Relaxed surfaces of Zr5Al3N (P63/mcm)

Miller indices refer to the conventional cell with roughly a = 8.2 Å, c = 5.7 Å. A slab's termination, or an adsorbate's site, needn't be the most stable one. Unless it was free, the lattice is the bulk crystal's, which may come from another functional.

A (11-22) slab (24 Al, 8 N and 40 Zr atoms), relaxed in r2SCAN with the first 36 atoms held:
72
Lattice="9.9779 0 0 0 14.2514 0 0 0 23.4057" pbc="T T F"
Al 3.333 7.126 9.827
Zr 8.224 5.538 9.894
Zr 8.224 8.714 9.894
Al 2.624 2.872 10.313
Al 2.624 11.38 10.313
Zr 2.479 0 10.413
N 4.789 0 10.539
Zr 9.778 2.375 10.539
Zr 4.789 4.75 10.539
N 9.778 7.126 10.539
Zr 4.789 9.501 10.539
Zr 9.778 11.876 10.539
Zr 7.099 0 10.666
Al 6.955 2.872 10.765
Al 6.955 11.38 10.765
Zr 1.354 5.538 11.184
Zr 1.354 8.714 11.184
Al 6.246 7.126 11.251
Al 9.918 0 12.154
Zr 4.831 1.588 12.221
Zr 4.831 12.664 12.221
Al 9.209 4.254 12.641
Al 9.209 9.997 12.641
Zr 9.064 7.126 12.74
N 6.386 0 12.866
Zr 1.397 2.375 12.866
Zr 6.386 4.75 12.866
N 1.397 7.126 12.866
Zr 6.386 9.501 12.866
Zr 1.397 11.876 12.866
Zr 3.707 7.126 12.993
Al 3.562 4.254 13.092
Al 3.562 9.997 13.092
Zr 7.94 1.588 13.511
Zr 7.94 12.664 13.511
Al 2.853 0 13.579
Al 6.793 0 7.633
Zr 1.803 1.615 7.895
Zr 1.803 12.636 7.895
Zr 8.18 2.338 8.123
Al 6.076 4.188 8.095
Al 6.076 10.064 8.095
Zr 8.18 11.914 8.123
N 3.222 0 8.163
Zr 3.185 4.711 8.205
Zr 3.185 9.541 8.205
Zr 6.103 7.126 8.292
N 8.161 7.126 8.391
Al 0.464 4.22 8.465
Zr 0.372 7.126 8.454
Al 0.464 10.032 8.465
Al 9.617 0 8.879
Zr 4.776 1.564 8.935
Zr 4.776 12.687 8.935
Zr 1.41 5.561 14.471
Al 6.546 7.126 14.526
Zr 1.41 8.69 14.471
Al 5.722 2.906 14.941
Al 5.722 11.345 14.941
Zr 5.814 0 14.952
N 8.002 0 15.015
Zr 0.083 0 15.113
Zr 3.001 2.415 15.201
N 2.964 7.126 15.242
Zr 3.001 11.836 15.201
Al 0.109 2.938 15.311
Zr 7.984 4.788 15.283
Zr 7.984 9.463 15.283
Al 0.109 11.314 15.311
Zr 4.383 5.51 15.51
Zr 4.383 8.741 15.51
Al 9.37 7.126 15.773

A (11-22) slab with H added as an adsorbate (24 Al, 1 H, 8 N and 40 Zr atoms), relaxed in r2SCAN with the first 39 atoms held:
73
Lattice="9.9779 0 0 0 14.2514 0 0 0 23.4057" pbc="T T F"
Al 6.793 0 6.383
Zr 1.803 1.615 6.645
Zr 1.803 12.636 6.645
Al 6.076 4.188 6.845
Al 6.076 10.064 6.845
N 3.222 0 6.913
Zr 8.18 2.338 6.873
Zr 8.18 11.914 6.873
Zr 3.185 4.711 6.955
Zr 6.103 7.126 7.042
Zr 3.185 9.541 6.955
N 8.161 7.126 7.141
Al 0.464 4.22 7.215
Zr 0.372 7.126 7.204
Al 0.464 10.032 7.215
Al 9.617 0 7.629
Zr 4.776 1.564 7.685
Zr 4.776 12.687 7.685
Zr 8.224 5.538 8.644
Al 3.333 7.126 8.577
Zr 8.224 8.714 8.644
Al 2.624 2.872 9.063
Al 2.624 11.38 9.063
Zr 2.479 0 9.163
N 4.789 0 9.289
Zr 9.778 2.375 9.289
Zr 4.789 4.75 9.289
N 9.778 7.126 9.289
Zr 4.789 9.501 9.289
Zr 9.778 11.876 9.289
Zr 7.099 0 9.416
Al 6.955 2.872 9.515
Al 6.955 11.38 9.515
Zr 1.354 5.538 9.934
Zr 1.354 8.714 9.934
Al 6.246 7.126 10.001
Al 9.918 0 10.904
Zr 4.831 1.588 10.971
Zr 4.831 12.664 10.971
Zr 9.063 7.123 11.498
N 6.379 -0.001 11.588
Al 9.305 4.232 11.573
Zr 6.447 4.783 11.635
N 1.441 7.109 11.593
Zr 3.759 7.115 11.59
Zr 6.434 9.479 11.648
Al 9.298 10.019 11.553
Zr 1.518 2.216 11.688
Zr 1.522 12.038 11.679
Al 3.597 4.187 11.804
Al 3.578 10.042 11.816
Zr 7.935 1.663 12.175
Zr 7.944 12.592 12.184
Al 3.038 -0.001 12.75
Zr 1.503 5.539 13.241
Zr 1.48 8.654 13.195
Al 6.61 7.132 13.259
Zr 5.925 0.004 13.705
N 8.061 0.003 13.665
Al 5.769 2.923 13.688
Al 5.797 11.343 13.71
Zr 0.102 -0.001 13.848
N 3.043 7.154 13.896
Al 0.064 2.961 13.951
Al 0.119 11.272 13.979
Zr 3.038 2.57 14.094
Zr 7.964 4.838 14.141
Zr 7.999 9.426 14.123
Zr 3.065 11.706 14.054
Zr 4.441 5.523 14.223
Zr 4.46 8.728 14.216
Al 9.461 7.12 14.538
H 2.689 4.512 14.735

A (11-22) slab with H added as an adsorbate (24 Al, 1 H, 8 N and 40 Zr atoms), relaxed in r2SCAN with the first 39 atoms held:
73
Lattice="9.9779 0 0 0 14.2514 0 0 0 23.4057" pbc="T T F"
Al 6.793 0 6.383
Zr 1.803 1.615 6.645
Zr 1.803 12.636 6.645
Al 6.076 4.188 6.845
Al 6.076 10.064 6.845
N 3.222 0 6.913
Zr 8.18 2.338 6.873
Zr 8.18 11.914 6.873
Zr 3.185 4.711 6.955
Zr 6.103 7.126 7.042
Zr 3.185 9.541 6.955
N 8.161 7.126 7.141
Al 0.464 4.22 7.215
Zr 0.372 7.126 7.204
Al 0.464 10.032 7.215
Al 9.617 0 7.629
Zr 4.776 1.564 7.685
Zr 4.776 12.687 7.685
Zr 8.224 5.538 8.644
Al 3.333 7.126 8.577
Zr 8.224 8.714 8.644
Al 2.624 2.872 9.063
Al 2.624 11.38 9.063
Zr 2.479 0 9.163
N 4.789 0 9.289
Zr 9.778 2.375 9.289
Zr 4.789 4.75 9.289
N 9.778 7.126 9.289
Zr 4.789 9.501 9.289
Zr 9.778 11.876 9.289
Zr 7.099 0 9.416
Al 6.955 2.872 9.515
Al 6.955 11.38 9.515
Zr 1.354 5.538 9.934
Zr 1.354 8.714 9.934
Al 6.246 7.126 10.001
Al 9.918 0 10.904
Zr 4.831 1.588 10.971
Zr 4.831 12.664 10.971
Zr 9.065 7.114 11.484
N 6.38 0.009 11.581
Al 9.305 4.229 11.552
Zr 6.431 4.74 11.641
N 1.448 7.133 11.6
Zr 3.757 7.127 11.581
Zr 6.444 9.479 11.622
Al 9.289 10.002 11.601
Zr 1.518 2.211 11.682
Zr 1.494 12.021 11.704
Al 3.565 4.218 11.809
Al 3.607 10.064 11.855
Zr 7.945 1.658 12.186
Zr 7.93 12.586 12.174
Al 3.034 14.244 12.734
Zr 1.476 5.591 13.219
Al 6.602 7.104 13.157
Zr 1.528 8.668 13.225
Al 5.708 11.363 13.601
Al 5.805 2.91 13.727
Zr 5.926 14.247 13.704
N 8.059 14.236 13.663
Zr 0.101 14.24 13.844
N 3.087 7.158 13.913
Zr 3.065 2.545 14.045
Al 0.115 2.977 13.99
Al 0.064 11.232 13.994
Zr 8.009 4.847 14.102
Zr 2.993 11.729 14.101
Zr 4.457 5.526 14.195
Zr 4.59 8.747 14.262
Zr 7.807 9.417 14.265
Al 9.454 7.181 14.509
H 6.197 9.146 15.471

A (11-22) slab (24 Al, 8 N and 40 Zr atoms), relaxed in r2SCAN with the first 39 atoms held:
72
Lattice="9.9779 0 0 0 14.2514 0 0 0 23.4057" pbc="T T F"
Al 6.793 0 6.383
Zr 1.803 1.615 6.645
Zr 1.803 12.636 6.645
Al 6.076 4.188 6.845
Al 6.076 10.064 6.845
N 3.222 0 6.913
Zr 8.18 2.338 6.873
Zr 8.18 11.914 6.873
Zr 3.185 4.711 6.955
Zr 6.103 7.126 7.042
Zr 3.185 9.541 6.955
N 8.161 7.126 7.141
Al 0.464 4.22 7.215
Zr 0.372 7.126 7.204
Al 0.464 10.032 7.215
Al 9.617 0 7.629
Zr 4.776 1.564 7.685
Zr 4.776 12.687 7.685
Zr 8.224 5.538 8.644
Al 3.333 7.126 8.577
Zr 8.224 8.714 8.644
Al 2.624 2.872 9.063
Al 2.624 11.38 9.063
Zr 2.479 0 9.163
N 4.789 0 9.289
Zr 9.778 2.375 9.289
Zr 4.789 4.75 9.289
N 9.778 7.126 9.289
Zr 4.789 9.501 9.289
Zr 9.778 11.876 9.289
Zr 7.099 0 9.416
Al 6.955 2.872 9.515
Al 6.955 11.38 9.515
Zr 1.354 5.538 9.934
Zr 1.354 8.714 9.934
Al 6.246 7.126 10.001
Al 9.918 0 10.904
Zr 4.831 1.588 10.971
Zr 4.831 12.664 10.971
Zr 9.056 7.125 11.498
N 6.379 0 11.586
Al 9.299 4.23 11.558
Zr 6.439 4.776 11.639
N 1.441 7.125 11.596
Zr 3.757 7.125 11.589
Zr 6.436 9.476 11.641
Al 9.298 10.021 11.556
Zr 1.518 2.209 11.683
Zr 1.518 12.043 11.683
Al 3.583 4.204 11.824
Al 3.58 10.045 11.823
Zr 7.94 1.662 12.18
Zr 7.94 12.589 12.181
Al 3.042 0 12.753
Zr 1.481 5.577 13.202
Zr 1.479 8.674 13.202
Al 6.588 7.125 13.258
Zr 5.928 0 13.704
N 8.061 0 13.664
Al 5.776 2.915 13.695
Al 5.779 11.336 13.699
Zr 0.1 0.001 13.847
N 3.031 7.123 13.918
Al 0.105 2.98 13.983
Al 0.106 11.272 13.982
Zr 3.045 2.543 14.072
Zr 7.98 4.834 14.12
Zr 7.982 9.416 14.12
Zr 3.047 11.707 14.07
Zr 4.444 5.522 14.222
Zr 4.443 8.728 14.221
Al 9.466 7.124 14.547
